Relaxed crystal structures

CaBi2O6 (P-31m), relaxed in r2SCAN:
{"group": "P-31m", "cell": {"a": 5.534, "c": 5}, "sites": [["Ca", "1a", 0, 0, 0], ["Bi", "2d", "1/3", "2/3", 0.5], ["O", "6k", 0.36, 0, 0.2713]]}

Ca2Bi2O7 (Imma), relaxed in r2SCAN:
{"group": "Imma", "cell": {"a": 7.655, "b": 10.63, "c": 7.642}, "sites": [["Ca", "4a", 0, 0, 0], ["Ca", "4d", 0.25, 0.25, 0.75], ["Bi", "4c", 0.25, 0.25, 0.25], ["Bi", "4b", 0, 0, 0.5], ["O", "4e", 0, 0.25, 0.1469], ["O", "8h", 0, 0.4028, 0.7359], ["O", "16j", 0.2177, 0.3818, 0.4475]]}

CaTe2O7 (Imma), relaxed in r2SCAN:
{"group": "Imma", "cell": {"a": 7.218, "b": 9.967, "c": 7.419}, "sites": [["Ca", "4d", 0.25, 0.25, 0.75], ["Te", "4c", 0.25, 0.25, 0.25], ["Te", "4b", 0, 0, 0.5], ["O", "4e", 0, 0.25, 0.1592], ["O", "8h", 0, 0.4096, 0.7181], ["O", "16j", 0.2042, 0.3787, 0.4338]]}

CaBi2O6 (Pnma), relaxed in r2SCAN:
{"group": "Pnma", "cell": {"a": 11.578, "b": 7.768, "c": 5.548}, "sites": [["Ca", "4c", 0.0417, 0.25, 0.5418], ["Bi", "8d", 0.1402, 0.9963, 0.0475], ["O", "8d", 0.979, 0.0427, 0.2389], ["O", "8d", 0.205, 0.0694, 0.3857], ["O", "4c", 0.1458, 0.25, 0.9131], ["O", "4c", 0.1168, 0.75, 0.1865]]}

CaBi2O6 (P321), relaxed in r2SCAN:
{"group": "P321", "cell": {"a": 9.327, "c": 5.11}, "sites": [["Ca", "3e", 0.3724, 0, 0], ["Bi", "1a", 0, 0, 0], ["Bi", "2d", "1/3", "2/3", 0.5018], ["Bi", "3f", 0.7002, 0, 0.5], ["O", "6g", 0.1136, 0.901, 0.763], ["O", "6g", 0.1196, 0.5957, 0.7231], ["O", "6g", 0.2172, 0.7719, 0.2772]]}

Ca2Pb3O8 (C2/m), relaxed in r2SCAN:
{"group": "C2/m", "cell": {"a": 11.55, "b": 6.624, "c": 5.554, "beta": 111.01}, "sites": [["Ca", "4i", 0.7197, 0, 0.6509], ["Pb", "2c", 0, 0, 0.5], ["Pb", "4g", 0, 0.2622, 0], ["O", "8j", 0.884, 0.2206, 0.597], ["O", "4i", 0.1069, 0, 0.9219], ["O", "4i", 0.6089, 0, 0.927]]}

CaTe2O7 (Imma), relaxed in r2SCAN:
{"group": "Imma", "cell": {"a": 7.311, "b": 10.164, "c": 7.507}, "sites": [["Ca", "4a", 0, 0, 0], ["Te", "4c", 0.25, 0.25, 0.25], ["Te", "4b", 0, 0, 0.5], ["O", "4e", 0, 0.25, 0.1612], ["O", "8h", 0, 0.4292, 0.7198], ["O", "16j", 0.21, 0.3803, 0.4292]]}

CaTe2O7 (P3121), relaxed in r2SCAN:
{"group": "P3_121", "cell": {"a": 7.221, "c": 17.549}, "sites": [["Ca", "6c", 0.6582, 0.1497, 0.987], ["Te", "3a", 0.2934, 0, "1/3"], ["Te", "3b", 0.3301, 0, "5/6"], ["Te", "6c", 0.4987, 0.3385, 0.1613], ["O", "6c", 0.2039, 0.2353, 0.1473], ["O", "6c", 0.5498, 0.6108, 0.2048], ["O", "6c", 0.2105, 0.6386, 0.1459], ["O", "6c", 0.9414, 0.3194, 0.0645], ["O", "6c", 0.9341, 0.7802, 0.0613], ["O", "6c", 0.55, 0.4151, 0.0562], ["O", "6c", 0.5425, 0.8077, 0.0636]]}
